Relaxed structures from a DFT study of PF adsorbed on Si-terminated MnP-type RhSi(011) (axes b < a < c)

They can include metastable forms and reference structures, such as a clean host or a free molecule. Learned potentials proposed many of the starting structures, and made any amorphous part.

A slab (FPRh48Si48), relaxed in rev-vdW-DF2 with the first 48 atoms held:
98
Lattice="13.2151 0 0 -5.5688 11.9845 0 0 0 22.5" pbc="T T F"
Si 12.645 1.027 6
Si 5.431 1.414 6
Si 7.949 4.023 6
Si 0.735 4.41 6
Si 3.253 7.019 6
Si 9.255 7.406 6
Si -1.443 10.016 6
Si 4.559 10.403 6
Rh 10.353 0.718 6.726
Rh 1.421 2.201 6.726
Rh 5.657 3.714 6.726
Rh 9.94 5.197 6.726
Rh 0.961 6.71 6.726
Rh 5.244 8.194 6.726
Rh -3.735 9.707 6.726
Rh 0.548 11.19 6.726
Rh 3.475 0.243 6.992
Rh 7.711 1.756 6.992
Rh -1.221 3.239 6.992
Rh 3.015 4.752 6.992
Rh 7.298 6.235 6.992
Rh -1.681 7.748 6.992
Rh 2.602 9.231 6.992
Rh 6.838 10.744 6.992
Si 3.701 2.543 7.718
Si 9.702 2.93 7.718
Si -0.995 5.539 7.718
Si 5.006 5.926 7.718
Si 7.524 8.535 7.718
Si 0.31 8.922 7.718
Si 2.828 11.531 7.718
Si -4.386 11.918 7.718
Si 0.161 2.173 8.795
Si 6.162 2.559 8.795
Si 8.68 5.169 8.795
Si 1.466 5.556 8.795
Si 3.984 8.165 8.795
Si -3.23 8.552 8.795
Si -0.712 11.161 8.795
Si 5.289 11.548 8.795
Rh 6.848 0.35 9.521
Rh 11.084 1.863 9.521
Rh 2.152 3.346 9.521
Rh 6.388 4.859 9.521
Rh -2.544 6.343 9.521
Rh 1.692 7.856 9.521
Rh 5.975 9.339 9.521
Rh -3.004 10.852 9.521
Rh 4.23 1.409 9.745
Rh 8.448 2.919 9.737
Rh -0.48 4.395 9.737
Rh 3.741 5.911 9.73
Rh 8.044 7.389 9.739
Rh -0.948 8.911 9.74
Rh 3.352 10.386 9.738
Rh 7.567 11.909 9.732
Si 9.129 0.706 10.492
Si 1.927 1.09 10.483
Si 4.405 3.724 10.501
Si 10.427 4.088 10.524
Si -0.261 6.697 10.492
Si 5.735 7.085 10.472
Si 8.247 9.706 10.472
Si 1.063 10.069 10.487
Si 6.974 3.76 11.567
Si 9.488 6.463 11.624
Si 5.627 0.449 11.657
Si 11.704 0.807 11.669
Si 0.926 3.478 11.672
Si 2.345 6.777 11.681
Si 4.755 9.439 11.673
Si -2.366 9.79 11.667
Rh 7.217 6.115 12.227
Rh 3.318 0.175 12.264
Rh 7.718 1.582 12.27
Rh -1.414 3.199 12.273
Rh 3.032 4.572 12.325
Rh -1.675 7.575 12.284
Rh 2.466 9.154 12.27
Rh 6.839 10.569 12.266
Rh 0.712 1.179 12.503
Rh 5.03 2.625 12.466
Rh 0.32 5.641 12.517
Rh 4.59 7.107 12.516
Rh 8.841 8.629 12.472
Rh -0.139 10.155 12.51
Rh 4.151 11.635 12.516
Rh 9.173 4.197 12.73
Si 0.565 7.942 13.043
Si 6.546 8.326 13.044
Si -4.149 10.942 13.028
Si 9.936 1.961 13.07
Si 2.718 2.344 13.054
Si -1.976 5.358 13.112
Si 1.851 11.335 13.066
Si 5.273 4.897 13.263
P 7.44 4.858 14.238
F 7.753 5.939 15.418

A slab (FPRh48Si48), relaxed in rev-vdW-DF2 with the first 48 atoms held:
98
Lattice="13.2151 0 0 -5.5688 11.9845 0 0 0 22.5" pbc="T T F"
Si 12.645 1.027 6
Si 5.431 1.414 6
Si 7.949 4.023 6
Si 0.735 4.41 6
Si 3.253 7.019 6
Si 9.255 7.406 6
Si -1.443 10.016 6
Si 4.559 10.403 6
Rh 10.353 0.718 6.726
Rh 1.421 2.201 6.726
Rh 5.657 3.714 6.726
Rh 9.94 5.197 6.726
Rh 0.961 6.71 6.726
Rh 5.244 8.194 6.726
Rh -3.735 9.707 6.726
Rh 0.548 11.19 6.726
Rh 3.475 0.243 6.992
Rh 7.711 1.756 6.992
Rh -1.221 3.239 6.992
Rh 3.015 4.752 6.992
Rh 7.298 6.235 6.992
Rh -1.681 7.748 6.992
Rh 2.602 9.231 6.992
Rh 6.838 10.744 6.992
Si 3.701 2.543 7.718
Si 9.702 2.93 7.718
Si -0.995 5.539 7.718
Si 5.006 5.926 7.718
Si 7.524 8.535 7.718
Si 0.31 8.922 7.718
Si 2.828 11.531 7.718
Si -4.386 11.918 7.718
Si 0.161 2.173 8.795
Si 6.162 2.559 8.795
Si 8.68 5.169 8.795
Si 1.466 5.556 8.795
Si 3.984 8.165 8.795
Si -3.23 8.552 8.795
Si -0.712 11.161 8.795
Si 5.289 11.548 8.795
Rh 6.848 0.35 9.521
Rh 11.084 1.863 9.521
Rh 2.152 3.346 9.521
Rh 6.388 4.859 9.521
Rh -2.544 6.343 9.521
Rh 1.692 7.856 9.521
Rh 5.975 9.339 9.521
Rh -3.004 10.852 9.521
Rh -0.472 4.392 9.737
Rh 3.749 5.926 9.734
Rh 8.043 7.388 9.739
Rh -0.946 8.915 9.739
Rh 3.348 10.387 9.738
Rh 7.57 11.91 9.735
Rh 4.244 1.427 9.765
Rh 8.429 2.888 9.779
Si 9.111 0.695 10.501
Si 1.933 1.086 10.484
Si 4.417 3.745 10.461
Si 10.452 4.079 10.493
Si -0.258 6.699 10.485
Si 5.751 7.084 10.51
Si 8.248 9.701 10.482
Si 1.071 10.068 10.489
Si 5.669 0.426 11.634
Si 7.031 3.84 11.578
Si 11.701 0.805 11.658
Si 0.947 3.463 11.667
Si 9.451 6.468 11.66
Si 2.349 6.774 11.684
Si 4.742 9.466 11.676
Si -2.376 9.783 11.668
Rh 3.322 0.157 12.254
Rh -1.367 3.174 12.275
Rh 3.069 4.546 12.288
Rh 7.157 6.166 12.279
Rh -1.668 7.572 12.268
Rh 2.457 9.162 12.284
Rh 6.828 10.584 12.265
Rh 0.718 1.171 12.502
Rh 5.021 2.539 12.461
Rh 9.244 4.182 12.523
Rh 0.338 5.63 12.504
Rh 4.565 7.15 12.539
Rh 8.836 8.639 12.499
Rh -0.14 10.15 12.503
Rh 4.098 11.677 12.531
Rh 7.626 1.685 12.693
Si 0.564 7.933 13.041
Si -4.145 10.941 13.035
Si 9.983 1.973 13.071
Si 2.715 2.328 13.081
Si -1.972 5.349 13.058
Si 6.541 8.345 13.06
Si 1.829 11.313 13.14
Si 5.291 4.931 13.2
P 6.475 3.038 14.232
F 5.903 2.252 15.541

A slab (FPRh48Si48), relaxed in rev-vdW-DF2 with the first 48 atoms held:
98
Lattice="13.2151 0 0 -5.5688 11.9845 0 0 0 22.5" pbc="T T F"
Si 12.645 1.027 6
Si 5.431 1.414 6
Si 7.949 4.023 6
Si 0.735 4.41 6
Si 3.253 7.019 6
Si 9.255 7.406 6
Si -1.443 10.016 6
Si 4.559 10.403 6
Rh 10.353 0.718 6.726
Rh 1.421 2.201 6.726
Rh 5.657 3.714 6.726
Rh 9.94 5.197 6.726
Rh 0.961 6.71 6.726
Rh 5.244 8.194 6.726
Rh -3.735 9.707 6.726
Rh 0.548 11.19 6.726
Rh 3.475 0.243 6.992
Rh 7.711 1.756 6.992
Rh -1.221 3.239 6.992
Rh 3.015 4.752 6.992
Rh 7.298 6.235 6.992
Rh -1.681 7.748 6.992
Rh 2.602 9.231 6.992
Rh 6.838 10.744 6.992
Si 3.701 2.543 7.718
Si 9.702 2.93 7.718
Si -0.995 5.539 7.718
Si 5.006 5.926 7.718
Si 7.524 8.535 7.718
Si 0.31 8.922 7.718
Si 2.828 11.531 7.718
Si -4.386 11.918 7.718
Si 0.161 2.173 8.795
Si 6.162 2.559 8.795
Si 8.68 5.169 8.795
Si 1.466 5.556 8.795
Si 3.984 8.165 8.795
Si -3.23 8.552 8.795
Si -0.712 11.161 8.795
Si 5.289 11.548 8.795
Rh 6.848 0.35 9.521
Rh 11.084 1.863 9.521
Rh 2.152 3.346 9.521
Rh 6.388 4.859 9.521
Rh -2.544 6.343 9.521
Rh 1.692 7.856 9.521
Rh 5.975 9.339 9.521
Rh -3.004 10.852 9.521
Rh 4.228 1.403 9.732
Rh 8.442 2.915 9.73
Rh 3.747 5.913 9.741
Rh 8.047 7.391 9.736
Rh -0.954 8.911 9.735
Rh 3.353 10.389 9.738
Rh -0.491 4.378 9.781
Rh 7.589 11.931 9.772
Si 9.121 0.714 10.478
Si 1.953 1.092 10.454
Si 4.438 3.711 10.494
Si 10.432 4.081 10.476
Si -0.27 6.71 10.486
Si 5.759 7.076 10.485
Si 8.245 9.698 10.496
Si 1.055 10.074 10.482
Si 11.694 0.804 11.635
Si 0.945 3.498 11.621
Si 5.602 0.47 11.666
Si 7.038 3.803 11.665
Si 9.455 6.46 11.658
Si 2.323 6.797 11.665
Si 4.754 9.452 11.664
Si -2.393 9.791 11.662
Rh 3.274 0.188 12.252
Rh 7.706 1.586 12.264
Rh 3.023 4.586 12.295
Rh 7.163 6.163 12.271
Rh -1.677 7.589 12.283
Rh 2.444 9.167 12.267
Rh 6.835 10.573 12.292
Rh 5.027 2.65 12.511
Rh 9.295 4.147 12.521
Rh 0.322 5.646 12.504
Rh 4.551 7.16 12.503
Rh 8.842 8.632 12.514
Rh -0.167 10.166 12.5
Rh 4.136 11.63 12.491
Rh 0.672 1.166 12.614
Rh -1.288 3.111 12.568
Si 2.739 2.361 13.037
Si 5.263 4.954 13.047
Si 0.555 7.954 13.045
Si 1.83 11.339 13.038
Si 9.905 1.923 13.073
Si -1.982 5.385 13.067
Si 6.537 8.339 13.054
Si -4.156 10.924 13.083
P -0.08 2.47 14.404
F 12.219 1.474 15.332

A slab (FPRh48Si48), relaxed in rev-vdW-DF2 with the first 48 atoms held:
98
Lattice="13.2151 0 0 -5.5688 11.9845 0 0 0 22.5" pbc="T T F"
Si 12.645 1.027 6
Si 5.431 1.414 6
Si 7.949 4.023 6
Si 0.735 4.41 6
Si 3.253 7.019 6
Si 9.255 7.406 6
Si -1.443 10.016 6
Si 4.559 10.403 6
Rh 10.353 0.718 6.726
Rh 1.421 2.201 6.726
Rh 5.657 3.714 6.726
Rh 9.94 5.197 6.726
Rh 0.961 6.71 6.726
Rh 5.244 8.194 6.726
Rh -3.735 9.707 6.726
Rh 0.548 11.19 6.726
Rh 3.475 0.243 6.992
Rh 7.711 1.756 6.992
Rh -1.221 3.239 6.992
Rh 3.015 4.752 6.992
Rh 7.298 6.235 6.992
Rh -1.681 7.748 6.992
Rh 2.602 9.231 6.992
Rh 6.838 10.744 6.992
Si 3.701 2.543 7.718
Si 9.702 2.93 7.718
Si -0.995 5.539 7.718
Si 5.006 5.926 7.718
Si 7.524 8.535 7.718
Si 0.31 8.922 7.718
Si 2.828 11.531 7.718
Si -4.386 11.918 7.718
Si 0.161 2.173 8.795
Si 6.162 2.559 8.795
Si 8.68 5.169 8.795
Si 1.466 5.556 8.795
Si 3.984 8.165 8.795
Si -3.23 8.552 8.795
Si -0.712 11.161 8.795
Si 5.289 11.548 8.795
Rh 6.848 0.35 9.521
Rh 11.084 1.863 9.521
Rh 2.152 3.346 9.521
Rh 6.388 4.859 9.521
Rh -2.544 6.343 9.521
Rh 1.692 7.856 9.521
Rh 5.975 9.339 9.521
Rh -3.004 10.852 9.521
Rh 4.225 1.393 9.734
Rh 8.439 2.937 9.699
Rh -0.479 4.386 9.742
Rh 3.745 5.917 9.729
Rh 8.047 7.387 9.735
Rh -0.942 8.918 9.74
Rh 3.363 10.391 9.746
Rh 7.565 11.909 9.729
Si 9.126 0.742 10.409
Si 1.926 1.082 10.478
Si 4.425 3.703 10.472
Si 10.452 4.066 10.491
Si -0.266 6.699 10.482
Si 5.756 7.063 10.481
Si 8.254 9.697 10.477
Si 1.06 10.072 10.525
Si 7.006 3.773 11.645
Si 5.627 0.425 11.692
Si 11.649 0.789 11.685
Si 0.891 3.447 11.669
Si 9.44 6.437 11.669
Si 2.304 6.786 11.67
Si 4.728 9.382 11.652
Si -2.367 9.779 11.671
Rh 7.705 1.551 12.13
Rh 3.004 4.563 12.249
Rh 6.826 10.549 12.238
Rh 3.308 0.163 12.259
Rh -1.407 3.124 12.293
Rh 7.137 6.145 12.261
Rh -1.681 7.563 12.26
Rh 2.418 9.135 12.295
Rh 4.094 11.532 12.363
Rh 0.696 1.155 12.487
Rh 5.007 2.619 12.48
Rh 9.223 4.141 12.484
Rh 0.309 5.623 12.499
Rh 4.538 7.13 12.504
Rh 8.84 8.623 12.491
Rh -0.152 10.164 12.556
Si 2.699 2.335 13.033
Si 5.24 4.918 13.034
Si 6.542 8.316 13.045
Si -4.163 10.931 13.024
Si -1.994 5.315 13.054
Si 0.543 7.925 13.075
Si 9.871 1.918 13.199
Si 1.86 11.351 13.226
P 9.111 0.269 14.642
F 4.564 11.374 15.578
